Relaxed crystal structures

Ba2TeO5 (C2/c), relaxed in r2SCANh:
{"group": "C2/c", "cell": {"a": 13.007, "b": 6.103, "c": 7.626, "beta": 123.19}, "sites": [["Ba", "8f", 0.1622, 0.4949, 0.4797], ["Te", "4a", 0, 0, 0], ["O", "4e", 0, 0.8766, 0.25], ["O", "8f", 0.054, 0.2794, 0.1222], ["O", "8f", 0.1658, 0.0955, 0.6262]]}

Ba16Te7SO40 (P-1), relaxed in r2SCANh:
{"group": "P-1", "cell": {"a": 9.48, "b": 9.97, "c": 12.271, "alpha": 106.83, "beta": 108.79, "gamma": 102.5}, "sites": [["Ba", "2i", 0.078, 0.273, 0.8121], ["Ba", "2i", 0.0887, 0.2644, 0.3249], ["Ba", "2i", 0.1729, 0.4983, 0.653], ["Ba", "2i", 0.1802, 0.4812, 0.1495], ["Ba", "2i", 0.3104, 0.9867, 0.3191], ["Ba", "2i", 0.3213, 0.0237, 0.8493], ["Ba", "2i", 0.4299, 0.2368, 0.6425], ["Ba", "2i", 0.4461, 0.2617, 0.1876], ["Te", "1a", 0, 0, 0], ["Te", "1b", 0, 0, 0.5], ["Te", "1e", 0.5, 0.5, 0], ["Te", "2i", 0.25, 0.7481, 0.0013], ["Te", "2i", 0.2597, 0.752, 0.5026], ["S", "1h", 0.5, 0.5, 0.5], ["O", "2i", 0.0143, 0.0328, 0.8579], ["O", "2i", 0.0549, 0.8073, 0.4635], ["O", "2i", 0.093, 0.6362, 0.8351], ["O", "2i", 0.0986, 0.6789, 0.0612], ["O", "2i", 0.1211, 0.5527, 0.4439], ["O", "2i", 0.1413, 0.0847, 0.4388], ["O", "2i", 0.1424, 0.1949, 0.1119], ["O", "2i", 0.1641, 0.0958, 0.663], ["O", "2i", 0.1968, 0.9392, 0.0231], ["O", "2i", 0.2348, 0.7245, 0.3354], ["O", "2i", 0.2731, 0.7745, 0.666], ["O", "2i", 0.3085, 0.5631, 0.9932], ["O", "2i", 0.3619, 0.3118, 0.9679], ["O", "2i", 0.3644, 0.4282, 0.5364], ["O", "2i", 0.3741, 0.4409, 0.3579], ["O", "2i", 0.3876, 0.9511, 0.5548], ["O", "2i", 0.3937, 0.8227, 0.9394], ["O", "2i", 0.411, 0.845, 0.166], ["O", "2i", 0.4315, 0.4604, 0.825], ["O", "2i", 0.4598, 0.7036, 0.5434]]}

Ba15SnTe8O40 (P1), relaxed in r2SCANh:
{"group": "P1", "cell": {"a": 9.983, "b": 9.529, "c": 12.355, "alpha": 71.5, "beta": 106.86, "gamma": 77.7}, "sites": [["Sn", "1a", -0.0166, 0.6467, 0.8169], ["Ba", "1a", 0.4708, 0.834, 0.1555], ["Ba", "1a", 0.2311, 0.5722, 0.1357], ["Ba", "1a", 0.2422, 0.895, 0.8145], ["Ba", "1a", 0.2796, 0.9082, 0.3369], ["Ba", "1a", 0.7628, 0.0481, 0.7022], ["Ba", "1a", 0.4896, 0.8327, 0.6664], ["Ba", "1a", 0.5166, 0.1806, 0.3563], ["Ba", "1a", 0.4883, 0.1749, 0.8324], ["Ba", "1a", 1.011, 0.3021, 0.1847], ["Ba", "1a", 0.7331, 0.074, 0.1741], ["Ba", "1a", 0.7601, 0.4179, 0.8493], ["Ba", "1a", 0.7349, 0.4441, 0.3198], ["Ba", "1a", 0.2381, 0.5719, 0.6661], ["Ba", "1a", 0.9809, 0.3182, 0.6467], ["Ba", "1a", 0.017, 0.6701, 0.3277], ["Te", "1a", 0.005, 0.0013, 0.0009], ["Te", "1a", 0.249, 0.2609, -0.0043], ["Te", "1a", 0.2459, 0.2506, 0.4943], ["Te", "1a", 0.502, 0.4865, 0.508], ["Te", "1a", 0.5064, 0.4941, 0], ["Te", "1a", 0.7581, 0.7425, 0.0015], ["Te", "1a", 0.7473, 0.7509, 0.502], ["Te", "1a", -0.0054, 0.0074, 0.4857], ["O", "1a", 0.3133, 0.4498, -0.0298], ["O", "1a", 0.1875, 0.0688, 0.0231], ["O", "1a", 0.0788, 0.8587, 0.9395], ["O", "1a", 0.4226, 0.6591, 0.0396], ["O", "1a", 0.4415, 0.1199, 0.0447], ["O", "1a", 0.0494, 0.4109, 0.9452], ["O", "1a", 0.2142, 0.2982, 0.8285], ["O", "1a", 0.2728, 0.2321, 0.1602], ["O", "1a", 0.8609, 0.592, 0.6734], ["O", "1a", 0.623, 0.9007, 0.3385], ["O", "1a", 0.5733, 0.6747, 0.5103], ["O", "1a", 0.4409, 0.2918, 0.5241], ["O", "1a", 0.3275, 0.0903, 0.4483], ["O", "1a", 0.6801, 0.8968, 0.5642], ["O", "1a", 0.6927, 0.3494, 0.5458], ["O", "1a", 0.31, 0.6267, 0.4636], ["O", "1a", 0.4689, 0.5468, 0.3358], ["O", "1a", 0.529, 0.4294, 0.677], ["O", "1a", 0.1121, 0.8424, 0.164], ["O", "1a", 0.9108, 0.1626, 0.8377], ["O", "1a", 0.813, 0.9406, -0.0336], ["O", "1a", 0.7021, 0.5421, 0.0348], ["O", "1a", 0.5952, 0.3306, 0.9628], ["O", "1a", 0.9182, 0.1411, 0.0592], ["O", "1a", 0.9512, 0.6088, 0.1052], ["O", "1a", 0.5655, 0.8746, 0.8877], ["O", "1a", 0.792, 0.7144, 0.8563], ["O", "1a", 0.7258, 0.7639, 0.1411], ["O", "1a", 0.3221, 0.1034, 0.6607], ["O", "1a", 0.1755, 0.4014, 0.3301], ["O", "1a", 0.0493, 0.2097, 0.449], ["O", "1a", 0.9301, 0.8137, 0.5074], ["O", "1a", 0.8252, 0.6042, 0.4456], ["O", "1a", 0.1585, 0.4064, 0.5402], ["O", "1a", 0.1913, 0.8689, 0.5861], ["O", "1a", 0.7986, 0.142, 0.3843], ["O", "1a", 1.0202, -0.0059, 0.3418], ["O", "1a", -0.0254, 1.0317, 0.6277], ["O", "1a", 0.5765, 0.353, 0.1667], ["O", "1a", 0.4296, 0.6318, 0.8311]]}

Ba16Te7SeO40 (P-1), relaxed in r2SCANh:
{"group": "P-1", "cell": {"a": 9.513, "b": 9.953, "c": 12.335, "alpha": 106.93, "beta": 108.9, "gamma": 102.18}, "sites": [["Ba", "2i", 0.0788, 0.2726, 0.8131], ["Ba", "2i", 0.0873, 0.263, 0.3241], ["Ba", "2i", 0.1739, 0.4994, 0.6552], ["Ba", "2i", 0.178, 0.48, 0.148], ["Ba", "2i", 0.3087, 0.9858, 0.3185], ["Ba", "2i", 0.3215, 0.0229, 0.8489], ["Ba", "2i", 0.4287, 0.2346, 0.644], ["Ba", "2i", 0.4432, 0.2593, 0.1836], ["Te", "1a", 0, 0, 0], ["Te", "1b", 0, 0, 0.5], ["Te", "1e", 0.5, 0.5, 0], ["Te", "2i", 0.2507, 0.7495, 0.0023], ["Te", "2i", 0.2569, 0.7496, 0.5012], ["Se", "1h", 0.5, 0.5, 0.5], ["O", "2i", 0.0129, 0.0318, 0.8575], ["O", "2i", 0.0556, 0.8071, 0.4658], ["O", "2i", 0.0941, 0.6376, 0.8371], ["O", "2i", 0.1012, 0.6821, 0.0633], ["O", "2i", 0.1198, 0.552, 0.4442], ["O", "2i", 0.1403, 0.0808, 0.4378], ["O", "2i", 0.1401, 0.1947, 0.1097], ["O", "2i", 0.164, 0.0964, 0.6625], ["O", "2i", 0.1973, 0.9405, 0.0234], ["O", "2i", 0.2317, 0.7229, 0.3351], ["O", "2i", 0.2781, 0.7742, 0.6656], ["O", "2i", 0.3096, 0.5644, 0.9946], ["O", "2i", 0.3525, 0.4202, 0.5401], ["O", "2i", 0.3622, 0.3115, 0.9676], ["O", "2i", 0.3626, 0.4336, 0.3447], ["O", "2i", 0.3904, 0.9458, 0.5532], ["O", "2i", 0.3934, 0.8235, 0.9403], ["O", "2i", 0.4119, 0.8477, 0.1663], ["O", "2i", 0.4308, 0.4604, 0.8261], ["O", "2i", 0.4587, 0.6943, 0.5392]]}

Ba2TeO5 (P-1), no spin, relaxed in r2SCANh:
{"group": "P-1", "cell": {"a": 9.552, "b": 9.975, "c": 12.387, "alpha": 106.84, "beta": 108.84, "gamma": 102.26}, "sites": [["Ba", "2i", 0.0779, 0.2697, 0.8135], ["Ba", "2i", 0.0834, 0.2597, 0.3227], ["Ba", "2i", 0.174, 0.5021, 0.657], ["Ba", "2i", 0.1744, 0.4802, 0.1475], ["Ba", "2i", 0.3123, 0.9883, 0.3222], ["Ba", "2i", 0.3217, 0.0216, 0.8483], ["Ba", "2i", 0.4262, 0.2337, 0.6483], ["Ba", "2i", 0.4387, 0.2545, 0.1767], ["Te", "1a", 0, 0, 0], ["Te", "1b", 0, 0, 0.5], ["Te", "1e", 0.5, 0.5, 0], ["Te", "2i", 0.2517, 0.7513, 0.0038], ["Te", "2i", 0.2532, 0.7515, 0.5008], ["Te", "1h", 0.5, 0.5, 0.5], ["O", "2i", 0.0105, 0.0289, 0.8561], ["O", "2i", 0.0532, 0.8067, 0.4672], ["O", "2i", 0.0965, 0.6401, 0.8393], ["O", "2i", 0.1028, 0.684, 0.0644], ["O", "2i", 0.1202, 0.5531, 0.4446], ["O", "2i", 0.1398, 0.0774, 0.437], ["O", "2i", 0.1379, 0.1947, 0.1058], ["O", "2i", 0.1633, 0.0956, 0.6621], ["O", "2i", 0.1976, 0.9416, 0.023], ["O", "2i", 0.2288, 0.7248, 0.3357], ["O", "2i", 0.2773, 0.7754, 0.6651], ["O", "2i", 0.3116, 0.5666, 0.9976], ["O", "2i", 0.3406, 0.4095, 0.5403], ["O", "2i", 0.3619, 0.3108, 0.9655], ["O", "2i", 0.3552, 0.4265, 0.3331], ["O", "2i", 0.3873, 0.9469, 0.5526], ["O", "2i", 0.3945, 0.8255, 0.9423], ["O", "2i", 0.412, 0.8512, 0.167], ["O", "2i", 0.4305, 0.4634, 0.8277], ["O", "2i", 0.4542, 0.6957, 0.5375]]}

Ba16MoTe7O40 (P-1), relaxed in r2SCANh:
{"group": "P-1", "cell": {"a": 9.614, "b": 9.907, "c": 12.395, "alpha": 105.98, "beta": 109.08, "gamma": 102.79}, "sites": [["Ba", "2i", 0.0722, 0.2498, 0.3304], ["Ba", "2i", 0.0763, 0.2646, 0.8466], ["Ba", "2i", 0.1735, 0.4842, 0.6569], ["Ba", "2i", 0.1771, 0.5015, 0.1696], ["Ba", "2i", 0.3234, 0.9993, 0.8301], ["Ba", "2i", 0.3271, 0.0161, 0.3456], ["Ba", "2i", 0.4184, 0.2313, 0.1548], ["Ba", "2i", 0.429, 0.252, 0.6708], ["Mo", "1a", 0, 0, 0], ["Te", "1b", 0, 0, 0.5], ["Te", "1e", 0.5, 0.5, 0], ["Te", "1h", 0.5, 0.5, 0.5], ["Te", "2i", 0.2477, 0.7493, 0.999], ["Te", "2i", 0.2499, 0.7499, 0.5002], ["O", "2i", 0.0405, 0.021, 0.6668], ["O", "2i", 0.0559, 0.8079, 0.9836], ["O", "2i", 0.094, 0.6533, 0.3353], ["O", "2i", 0.1021, 0.6735, 0.5569], ["O", "2i", 0.1176, 0.5504, 0.9479], ["O", "2i", 0.1334, 0.1972, 0.5518], ["O", "2i", 0.1486, 0.0762, 0.9467], ["O", "2i", 0.1525, 0.0941, 0.1634], ["O", "2i", 0.1968, 0.942, 0.5178], ["O", "2i", 0.2053, 0.7287, 0.8323], ["O", "2i", 0.2916, 0.7711, 0.1663], ["O", "2i", 0.3034, 0.5584, 0.4835], ["O", "2i", 0.3428, 0.3989, 0.8358], ["O", "2i", 0.354, 0.4247, 0.0589], ["O", "2i", 0.3669, 0.303, 0.4498], ["O", "2i", 0.3825, 0.9466, 0.0504], ["O", "2i", 0.3977, 0.8264, 0.4434], ["O", "2i", 0.4063, 0.8476, 0.6649], ["O", "2i", 0.4448, 0.6906, 0.0145], ["O", "2i", 0.4565, 0.4775, 0.333]]}

Ba15MgTe8O40 (P1), relaxed in r2SCANh:
{"group": "P1", "cell": {"a": 10.069, "b": 9.272, "c": 12.343, "alpha": 72.43, "beta": 106.57, "gamma": 77.25}, "sites": [["Mg", "1a", -0.0034, 0.6397, 0.9326], ["Ba", "1a", 0.4969, 0.8213, 0.191], ["Ba", "1a", 0.2618, 0.5657, 0.1856], ["Ba", "1a", 0.2658, 0.9299, 0.8572], ["Ba", "1a", 0.248, 0.9289, 0.3312], ["Ba", "1a", 0.7911, 0.02, 0.6958], ["Ba", "1a", 0.4748, 0.8216, 0.661], ["Ba", "1a", 0.5272, 0.173, 0.3609], ["Ba", "1a", 0.4716, 0.2166, 0.7971], ["Ba", "1a", 1.0104, 0.3109, 0.1729], ["Ba", "1a", 0.726, 0.0741, 0.1373], ["Ba", "1a", 0.7719, 0.4226, 0.8265], ["Ba", "1a", 0.7577, 0.4312, 0.3038], ["Ba", "1a", 0.1837, 0.6003, 0.6988], ["Ba", "1a", 0.9748, 0.3152, 0.6377], ["Ba", "1a", 0.0168, 0.6812, 0.3481], ["Te", "1a", 0.0045, -0.0093, -0.0008], ["Te", "1a", 0.25, 0.2544, 0], ["Te", "1a", 0.2451, 0.2549, 0.5011], ["Te", "1a", 0.5025, 0.4927, 0.5089], ["Te", "1a", 0.5015, 0.5001, 0.0001], ["Te", "1a", 0.7464, 0.7528, -0.0047], ["Te", "1a", 0.7501, 0.7484, 0.4985], ["Te", "1a", -0.002, 0.0051, 0.4921], ["O", "1a", 0.3115, 0.45, -0.0242], ["O", "1a", 0.194, 0.0422, 0.0331], ["O", "1a", 0.0769, 0.8168, 0.9484], ["O", "1a", 0.437, 0.6492, 0.0671], ["O", "1a", 0.4383, 0.1117, 0.0396], ["O", "1a", 0.0588, 0.4101, 0.956], ["O", "1a", 0.2087, 0.2853, 0.8333], ["O", "1a", 0.2799, 0.2155, 0.1672], ["O", "1a", 0.8655, 0.5937, 0.6588], ["O", "1a", 0.6557, 0.9113, 0.3363], ["O", "1a", 0.5616, 0.6931, 0.4759], ["O", "1a", 0.4391, 0.2943, 0.5374], ["O", "1a", 0.3268, 0.1, 0.447], ["O", "1a", 0.6649, 0.8953, 0.5567], ["O", "1a", 0.6925, 0.3481, 0.6171], ["O", "1a", 0.3121, 0.6312, 0.3949], ["O", "1a", 0.5351, 0.4691, 0.3674], ["O", "1a", 0.4675, 0.5211, 0.6459], ["O", "1a", 0.0875, 0.8426, 0.163], ["O", "1a", 0.9428, 0.1367, 0.8367], ["O", "1a", 0.809, 0.952, -0.0391], ["O", "1a", 0.6956, 0.5503, 0.0298], ["O", "1a", 0.5823, 0.3549, 0.9387], ["O", "1a", 0.9174, 0.1552, 0.0422], ["O", "1a", 0.9482, 0.6148, 0.0823], ["O", "1a", 0.5565, 0.8939, 0.8958], ["O", "1a", 0.7792, 0.7307, 0.852], ["O", "1a", 0.7382, 0.7616, 0.1451], ["O", "1a", 0.3168, 0.0969, 0.662], ["O", "1a", 0.1556, 0.4083, 0.3375], ["O", "1a", 0.0541, 0.207, 0.468], ["O", "1a", 0.9308, 0.8132, 0.5052], ["O", "1a", 0.8161, 0.5988, 0.4322], ["O", "1a", 0.1711, 0.4136, 0.5575], ["O", "1a", 0.1844, 0.8587, 0.528], ["O", "1a", 0.8117, 0.1432, 0.4628], ["O", "1a", 0.9595, 0.0549, 0.3216], ["O", "1a", 0.0452, 0.9509, 0.6636], ["O", "1a", 0.5889, 0.3368, 0.1608], ["O", "1a", 0.4013, 0.6609, 0.8403]]}

Ba15CaTe8O40 (P1), relaxed in r2SCANh:
{"group": "P1", "cell": {"a": 9.76, "b": 9.722, "c": 12.367, "alpha": 70.43, "beta": 105.9, "gamma": 77.37}, "sites": [["Ca", "1a", -0.0103, 0.6733, 0.8497], ["Ba", "1a", 0.4885, 0.8287, 0.1553], ["Ba", "1a", 0.2438, 0.5695, 0.1639], ["Ba", "1a", 0.2575, 0.9182, 0.8273], ["Ba", "1a", 0.25, 0.931, 0.3308], ["Ba", "1a", 0.7486, 0.0667, 0.6707], ["Ba", "1a", 0.4858, 0.8321, 0.6579], ["Ba", "1a", 0.5149, 0.165, 0.341], ["Ba", "1a", 0.5087, 0.1751, 0.84], ["Ba", "1a", 0.9861, 0.3275, 0.1577], ["Ba", "1a", 0.7397, 0.0757, 0.1676], ["Ba", "1a", 0.7571, 0.4285, 0.8318], ["Ba", "1a", 0.7602, 0.4245, 0.34], ["Ba", "1a", 0.2327, 0.5779, 0.6698], ["Ba", "1a", 0.984, 0.3372, 0.6648], ["Ba", "1a", 0.017, 0.6661, 0.3411], ["Te", "1a", 0.002, -0.0032, -0.0027], ["Te", "1a", 0.2469, 0.2582, -0.0037], ["Te", "1a", 0.2481, 0.2494, 0.5017], ["Te", "1a", 0.4987, 0.5003, 0.5013], ["Te", "1a", 0.5028, 0.5001, 0], ["Te", "1a", 0.7536, 0.7481, -0.0015], ["Te", "1a", 0.7528, 0.7509, 0.5034], ["Te", "1a", -0.0003, -0.0038, 0.5043], ["O", "1a", 0.3062, 0.4509, -0.0189], ["O", "1a", 0.1885, 0.0615, 0.0062], ["O", "1a", 0.0731, 0.8512, 0.9364], ["O", "1a", 0.417, 0.6521, 0.0474], ["O", "1a", 0.4494, 0.1239, 0.0591], ["O", "1a", 0.0453, 0.398, 0.9338], ["O", "1a", 0.2372, 0.294, 0.8337], ["O", "1a", 0.2581, 0.218, 0.1604], ["O", "1a", 0.8819, 0.6159, 0.6727], ["O", "1a", 0.6285, 0.8926, 0.3355], ["O", "1a", 0.5807, 0.6708, 0.5239], ["O", "1a", 0.4205, 0.3285, 0.4795], ["O", "1a", 0.3191, 0.1074, 0.4399], ["O", "1a", 0.6686, 0.903, 0.5512], ["O", "1a", 0.6965, 0.3628, 0.5527], ["O", "1a", 0.3018, 0.6392, 0.4504], ["O", "1a", 0.4853, 0.5707, 0.3335], ["O", "1a", 0.5121, 0.4321, 0.6685], ["O", "1a", 0.1096, 0.8409, 0.1628], ["O", "1a", 0.8964, 0.1544, 0.8327], ["O", "1a", 0.8103, 0.9403, -0.0134], ["O", "1a", 0.6955, 0.5556, 0.0131], ["O", "1a", 0.5909, 0.3462, 0.9552], ["O", "1a", 0.925, 0.1393, 0.0569], ["O", "1a", 0.9565, 0.618, 0.0531], ["O", "1a", 0.551, 0.8792, 0.9365], ["O", "1a", 0.7457, 0.783, 0.8341], ["O", "1a", 0.7674, 0.7066, 0.1637], ["O", "1a", 0.3778, 0.1005, 0.6647], ["O", "1a", 0.1151, 0.3962, 0.338], ["O", "1a", 0.0754, 0.1676, 0.529], ["O", "1a", 0.9252, 0.8272, 0.4782], ["O", "1a", 0.8325, 0.5987, 0.4533], ["O", "1a", 0.1763, 0.3943, 0.5606], ["O", "1a", 0.199, 0.866, 0.5514], ["O", "1a", 0.8032, 0.1326, 0.4572], ["O", "1a", 0.982, 0.0727, 0.3352], ["O", "1a", 0.0153, 0.9079, 0.6736], ["O", "1a", 0.5979, 0.352, 0.1692], ["O", "1a", 0.411, 0.6468, 0.8314]]}

Ba16WTe7O40 (P-1), relaxed in r2SCANh:
{"group": "P-1", "cell": {"a": 9.633, "b": 9.89, "c": 12.411, "alpha": 105.97, "beta": 109.17, "gamma": 102.7}, "sites": [["Ba", "2i", 0.0733, 0.2507, 0.3317], ["Ba", "2i", 0.0772, 0.2647, 0.8457], ["Ba", "2i", 0.1731, 0.4845, 0.6573], ["Ba", "2i", 0.1773, 0.5011, 0.1692], ["Ba", "2i", 0.3228, 0.9997, 0.8307], ["Ba", "2i", 0.3276, 0.0163, 0.3449], ["Ba", "2i", 0.4179, 0.2315, 0.1552], ["Ba", "2i", 0.4286, 0.2512, 0.6697], ["W", "1a", 0, 0, 0], ["Te", "1b", 0, 0, 0.5], ["Te", "1e", 0.5, 0.5, 0], ["Te", "1h", 0.5, 0.5, 0.5], ["Te", "2i", 0.2486, 0.7497, 0.9994], ["Te", "2i", 0.2498, 0.7499, 0.5002], ["O", "2i", 0.042, 0.0205, 0.6666], ["O", "2i", 0.0577, 0.8117, 0.9863], ["O", "2i", 0.0944, 0.6517, 0.3352], ["O", "2i", 0.1023, 0.6734, 0.5567], ["O", "2i", 0.117, 0.5514, 0.9484], ["O", "2i", 0.1333, 0.1975, 0.5521], ["O", "2i", 0.1492, 0.0774, 0.9463], ["O", "2i", 0.1532, 0.097, 0.1647], ["O", "2i", 0.1959, 0.9416, 0.5161], ["O", "2i", 0.2029, 0.729, 0.8325], ["O", "2i", 0.2932, 0.7712, 0.1664], ["O", "2i", 0.3043, 0.5587, 0.4855], ["O", "2i", 0.3435, 0.3979, 0.8357], ["O", "2i", 0.3541, 0.4251, 0.0586], ["O", "2i", 0.3674, 0.3029, 0.4504], ["O", "2i", 0.383, 0.9468, 0.0504], ["O", "2i", 0.3971, 0.8262, 0.4434], ["O", "2i", 0.4058, 0.8487, 0.6649], ["O", "2i", 0.4438, 0.6902, 0.0127], ["O", "2i", 0.4541, 0.4775, 0.3328]]}

Ba15SrTe8O40 (P1), relaxed in r2SCANh:
{"group": "P1", "cell": {"a": 9.716, "b": 9.789, "c": 12.439, "alpha": 70.11, "beta": 105.81, "gamma": 77.34}, "sites": [["Sr", "1a", 0.0014, 0.6744, 0.8467], ["Ba", "1a", 0.4866, 0.8286, 0.1559], ["Ba", "1a", 0.2426, 0.5747, 0.1662], ["Ba", "1a", 0.2584, 0.92, 0.8289], ["Ba", "1a", 0.2564, 0.9275, 0.3364], ["Ba", "1a", 0.742, 0.0725, 0.6642], ["Ba", "1a", 0.4883, 0.8315, 0.6619], ["Ba", "1a", 0.513, 0.1663, 0.3378], ["Ba", "1a", 0.5124, 0.1736, 0.8418], ["Ba", "1a", 0.9865, 0.3278, 0.1578], ["Ba", "1a", 0.74, 0.0786, 0.1678], ["Ba", "1a", 0.7582, 0.4243, 0.8329], ["Ba", "1a", 0.7621, 0.4235, 0.3413], ["Ba", "1a", 0.2353, 0.5773, 0.6644], ["Ba", "1a", 0.9864, 0.3357, 0.6667], ["Ba", "1a", 0.0136, 0.6671, 0.3375], ["Te", "1a", 0.0012, -0.0014, -0.0012], ["Te", "1a", 0.2481, 0.2551, -0.0026], ["Te", "1a", 0.2495, 0.2492, 0.5019], ["Te", "1a", 0.4993, 0.5005, 0.5008], ["Te", "1a", 0.5008, 0.501, -0.0002], ["Te", "1a", 0.752, 0.7488, 0], ["Te", "1a", 0.7512, 0.7511, 0.5012], ["Te", "1a", 0.0001, -0.0027, 0.503], ["O", "1a", 0.3077, 0.4452, -0.0092], ["O", "1a", 0.1863, 0.0658, -0.0012], ["O", "1a", 0.0775, 0.853, 0.9421], ["O", "1a", 0.4168, 0.6507, 0.0487], ["O", "1a", 0.4515, 0.1218, 0.0585], ["O", "1a", 0.0451, 0.3904, 0.9365], ["O", "1a", 0.2396, 0.3011, 0.8341], ["O", "1a", 0.2588, 0.2064, 0.162], ["O", "1a", 0.8765, 0.6114, 0.6693], ["O", "1a", 0.6286, 0.8949, 0.334], ["O", "1a", 0.5738, 0.6757, 0.5175], ["O", "1a", 0.4262, 0.325, 0.4839], ["O", "1a", 0.3241, 0.1058, 0.4439], ["O", "1a", 0.6686, 0.9009, 0.5506], ["O", "1a", 0.6997, 0.3655, 0.5544], ["O", "1a", 0.2991, 0.6361, 0.4476], ["O", "1a", 0.487, 0.5676, 0.3342], ["O", "1a", 0.5116, 0.4346, 0.6671], ["O", "1a", 0.1143, 0.8466, 0.1649], ["O", "1a", 0.8887, 0.1515, 0.8329], ["O", "1a", 0.8136, 0.9356, -0.0015], ["O", "1a", 0.6909, 0.5609, 0.0043], ["O", "1a", 0.586, 0.3498, 0.9524], ["O", "1a", 0.9225, 0.1431, 0.0548], ["O", "1a", 0.9555, 0.618, 0.0557], ["O", "1a", 0.5489, 0.8808, 0.9409], ["O", "1a", 0.742, 0.7967, 0.835], ["O", "1a", 0.7642, 0.6973, 0.1653], ["O", "1a", 0.3767, 0.1011, 0.6662], ["O", "1a", 0.1211, 0.396, 0.337], ["O", "1a", 0.0735, 0.1704, 0.5244], ["O", "1a", 0.9276, 0.8255, 0.4809], ["O", "1a", 0.8314, 0.6008, 0.451], ["O", "1a", 0.1737, 0.3944, 0.5578], ["O", "1a", 0.2011, 0.8663, 0.5528], ["O", "1a", 0.8009, 0.1326, 0.453], ["O", "1a", 0.9847, 0.0708, 0.3354], ["O", "1a", 0.014, 0.9161, 0.6709], ["O", "1a", 0.6044, 0.3527, 0.1683], ["O", "1a", 0.3994, 0.6484, 0.8316]]}
